Relaxed crystal structures

BiCdO3 (R3), relaxed in r2SCAN:
{"group": "R3", "cell": {"a": 5.754, "c": 15.151}, "sites": [["Bi", "3a", 0, 0, 0], ["Bi", "3a", 0, 0, 0.5092], ["Cd", "3a", 0, 0, 0.2907], ["Cd", "3a", 0, 0, 0.7835], ["O", "9b", 0.037, 0.3386, 0.0664], ["O", "9b", 0.6205, 0.947, 0.5733]]}

BiMgO3 (R3), relaxed in r2SCANh:
{"group": "R3", "cell": {"a": 5.449, "c": 14.554}, "sites": [["Bi", "3a", 0, 0, 0], ["Bi", "3a", 0, 0, 0.5151], ["Mg", "3a", 0, 0, 0.2982], ["Mg", "3a", 0, 0, 0.793], ["O", "9b", 0.0167, 0.3568, 0.0608], ["O", "9b", 0.5917, 0.9736, 0.5665]]}

LiBiO2 (C2/c), relaxed in r2SCANh:
{"group": "C2/c", "cell": {"a": 8.357, "b": 7.562, "c": 6.045, "beta": 140.48}, "sites": [["Bi", "4e", 0, 0.1019, 0.25], ["Li", "4e", 0, 0.6981, 0.25], ["O", "8f", 0.2051, 0.9077, 0.3101]]}

NaBi3O6 (R3), relaxed in r2SCANh:
{"group": "R3", "cell": {"a": 5.996, "c": 14.45}, "sites": [["Bi", "3a", 0, 0, 0], ["Bi", "3a", 0, 0, 0.5002], ["Na", "3a", 0, 0, 0.2697], ["Bi", "3a", 0, 0, 0.7825], ["O", "9b", 0.0668, 0.3311, 0.0689], ["O", "9b", 0.603, 0.9132, 0.5625]]}

BiCdO3 (R3), relaxed in r2SCANh:
{"group": "R3", "cell": {"a": 5.794, "c": 14.71}, "sites": [["Bi", "3a", 0, 0, 0.16], ["Bi", "3a", 0, 0, 0.8727], ["Cd", "3a", 0, 0, 0.3773], ["Cd", "3a", 0, 0, 0.6483], ["O", "9b", 0.2652, -0.0238, 0.2534], ["O", "9b", 0.3447, 0.2953, 0.0944]]}

AgBiO2 (C2/c), relaxed in r2SCANh:
{"group": "C2/c", "cell": {"a": 8.03, "b": 7.828, "c": 5.734, "beta": 126.79}, "sites": [["Bi", "4e", 0, 0.1179, 0.25], ["Ag", "4e", 0, 0.5826, 0.25], ["O", "8f", 0.1853, 1.0588, 0.0795]]}
